Relaxed structures: P-6m2 NbN(10-10) on P63/mmc Hf(10-11)

9 cells of NbN(10-10) on 4 of Hf(10-11), with [1-21-6] along [1-210]; the film is strained by −0.3% and −4.0% in the plane and +1.2% along its normal. The learned potential PET-MAD placed the film on the substrate, for up to three pairs of terminations. DFT then relaxed up to 6 Å on each side of the interface, with the rest of the substrate held and the rest of the film rigid, and the same atoms of each slab alone.

The interface (40 Hf, 45 N and 45 Nb atoms), relaxed in r2SCAN+rVV10:
130
Lattice="6.3655 0 0 -3.1827 11.4574 0 0 0 36" pbc="T T F"
Hf 0.001 1.159 6.548
Hf 3.184 1.159 6.548
Hf -1.59 6.888 6.548
Hf 1.592 6.888 6.548
Hf -0.004 4.307 6.915
Hf 3.179 4.307 6.915
Hf -1.595 10.035 6.915
Hf 1.587 10.035 6.915
Hf 1.594 2.428 8.799
Hf 4.777 2.428 8.799
Hf 0.003 8.157 8.799
Hf 3.185 8.157 8.799
Hf 1.589 5.523 9.273
Hf 4.771 5.523 9.273
Hf -0.003 11.252 9.273
Hf 3.18 11.252 9.273
Hf 0 3.735 11.286
Hf 3.183 3.735 11.286
Hf -1.591 9.464 11.286
Hf 1.591 9.464 11.286
Hf 1.591 1.092 11.689
Hf 4.774 1.092 11.689
Hf 0 6.82 11.689
Hf 3.183 6.82 11.689
Hf 4.679 5.046 13.745
Hf 1.521 5.06 13.737
Hf 3.242 10.796 13.695
Hf 0.063 10.818 13.796
Hf -0.077 2.378 14.029
Hf 3.115 2.38 14.034
Hf 1.697 8.159 14.042
Hf -1.449 8.1 14.066
Hf 1.302 0.986 16.414
Hf 4.431 1.042 16.352
Hf -0.766 3.856 16.402
Hf 2.337 3.985 16.439
Hf 0.546 6.565 16.357
Hf 3.614 6.775 16.45
Hf -0.539 9.491 16.55
Hf 2.737 9.824 16.512
N 3.543 0.037 18.25
N 4.966 2.547 18.162
N 0.018 5.165 18.151
N 1.416 7.674 18.293
N 1.1 1.285 18.438
N 3.904 6.441 18.449
N 2.499 3.849 18.453
N -1.006 8.988 18.503
N 2.848 10.174 18.517
Nb 5.522 0.672 19.134
Nb 3.029 1.934 19.126
Nb 0.558 3.214 19.102
Nb 4.428 4.496 19.108
Nb 1.969 5.778 19.129
Nb -0.511 7.049 19.15
Nb 3.384 8.309 19.212
Nb 0.92 9.597 19.206
Nb -1.572 10.856 19.201
N -0.685 3.858 20.835
N 0.38 0.04 20.9
N 4.272 1.317 20.853
N 1.794 2.584 20.864
N 3.202 5.13 20.868
N 0.722 6.396 20.863
N -1.743 7.675 20.908
N 2.14 8.934 20.917
N -0.321 10.236 20.912
Nb -0.153 1.954 21.734
Nb 3.739 3.225 21.731
Nb 1.258 4.488 21.732
Nb -1.215 5.759 21.738
Nb 2.328 0.687 21.752
Nb 2.671 7.026 21.758
Nb 0.199 8.307 21.759
Nb -2.273 9.587 21.771
Nb 1.619 10.866 21.755
N 3.561 0.039 23.467
N 1.085 1.312 23.467
N 4.976 2.585 23.467
N 2.5 3.858 23.467
N 0.025 5.131 23.467
N 3.915 6.404 23.467
N 1.439 7.677 23.467
N -1.036 8.95 23.467
N 2.854 10.223 23.467
Nb 5.504 0.674 24.338
Nb 3.029 1.947 24.338
Nb 0.553 3.22 24.338
Nb 4.443 4.493 24.338
Nb 1.968 5.766 24.338
Nb -0.508 7.039 24.338
Nb 3.382 8.312 24.338
Nb 0.907 9.585 24.338
Nb -1.569 10.858 24.338
N 0.376 0.038 26.057
N 4.266 1.311 26.057
N 1.791 2.584 26.057
N -0.685 3.857 26.057
N 3.205 5.13 26.057
N 0.73 6.403 26.057
N -1.746 7.676 26.057
N 2.144 8.949 26.057
N -0.331 10.222 26.057
Nb 2.322 0.674 26.93
Nb -0.154 1.947 26.93
Nb 3.736 3.22 26.93
Nb 1.261 4.493 26.93
Nb -1.214 5.766 26.93
Nb 2.676 7.039 26.93
Nb 0.2 8.312 26.93
Nb -2.275 9.585 26.93
Nb 1.615 10.858 26.93
N 3.56 0.038 28.621
N 1.085 1.311 28.621
N 4.975 2.584 28.621
N 2.499 3.857 28.621
N 0.024 5.131 28.621
N 3.914 6.404 28.621
N 1.439 7.677 28.621
N -1.037 8.95 28.621
N 2.853 10.223 28.621
Nb 5.505 0.675 29.506
Nb 3.03 1.948 29.506
Nb 0.554 3.222 29.506
Nb 4.444 4.495 29.506
Nb 1.969 5.768 29.506
Nb -0.507 7.041 29.506
Nb 3.383 8.314 29.506
Nb 0.908 9.587 29.506
Nb -1.568 10.86 29.506

The strained slab of P-6m2 NbN(10-10) alone (45 N and 45 Nb atoms), relaxed in r2SCAN+rVV10:
90
Lattice="6.3655 0 0 -3.1827 11.4574 0 0 0 25.6" pbc="T T F"
N 0.956 0.937 7.281
N 4.846 2.21 7.282
N 2.37 3.483 7.281
N -0.105 4.756 7.281
N 3.785 6.029 7.281
N 1.309 7.302 7.281
N -1.166 8.575 7.281
N 2.724 9.848 7.282
N 0.248 11.122 7.282
Nb 5.376 0.301 7.911
Nb 2.901 1.574 7.911
Nb 0.425 2.847 7.911
Nb 4.315 4.12 7.911
Nb 1.84 5.393 7.911
Nb -0.636 6.667 7.911
Nb 3.254 7.94 7.911
Nb 0.779 9.213 7.911
Nb -1.697 10.486 7.911
N 4.139 0.938 9.673
N 1.663 2.212 9.672
N -0.812 3.485 9.672
N 3.078 4.758 9.673
N 0.603 6.031 9.673
N -1.873 7.304 9.673
N 2.017 8.577 9.672
N -0.458 9.85 9.673
N -2.934 11.123 9.673
Nb 2.194 0.302 10.543
Nb -0.282 1.575 10.543
Nb 3.608 2.848 10.543
Nb 1.133 4.121 10.543
Nb -1.343 5.394 10.543
Nb 2.547 6.667 10.543
Nb 0.072 7.94 10.543
Nb -2.404 9.213 10.543
Nb 1.486 10.486 10.543
N 0.958 0.94 12.271
N 4.847 2.213 12.271
N 2.372 3.486 12.271
N -0.103 4.759 12.271
N 3.787 6.032 12.271
N 1.311 7.305 12.271
N -1.164 8.578 12.271
N 2.726 9.851 12.271
N 0.25 11.124 12.271
Nb 5.376 0.302 13.142
Nb 2.901 1.575 13.142
Nb 0.425 2.848 13.142
Nb 4.315 4.121 13.142
Nb 1.84 5.394 13.142
Nb -0.636 6.667 13.142
Nb 3.254 7.941 13.142
Nb 0.779 9.213 13.142
Nb -1.696 10.487 13.142
N 4.138 0.939 14.861
N 1.663 2.212 14.861
N -0.813 3.485 14.861
N 3.077 4.758 14.861
N 0.602 6.031 14.861
N -1.874 7.304 14.861
N 2.016 8.577 14.861
N -0.459 9.851 14.861
N -2.935 11.123 14.861
Nb 2.194 0.302 15.734
Nb -0.282 1.575 15.734
Nb 3.608 2.848 15.734
Nb 1.133 4.121 15.734
Nb -1.343 5.394 15.734
Nb 2.547 6.667 15.734
Nb 0.072 7.94 15.734
Nb -2.403 9.213 15.734
Nb 1.487 10.487 15.734
N 0.957 0.94 17.425
N 4.847 2.213 17.425
N 2.371 3.486 17.425
N -0.104 4.759 17.425
N 3.786 6.032 17.425
N 1.311 7.305 17.425
N -1.165 8.578 17.425
N 2.725 9.851 17.425
N 0.25 11.124 17.425
Nb 5.377 0.304 18.311
Nb 2.902 1.577 18.311
Nb 0.426 2.85 18.311
Nb 4.316 4.123 18.311
Nb 1.841 5.396 18.311
Nb -0.635 6.669 18.311
Nb 3.255 7.942 18.311
Nb 0.78 9.215 18.311
Nb -1.696 10.488 18.311
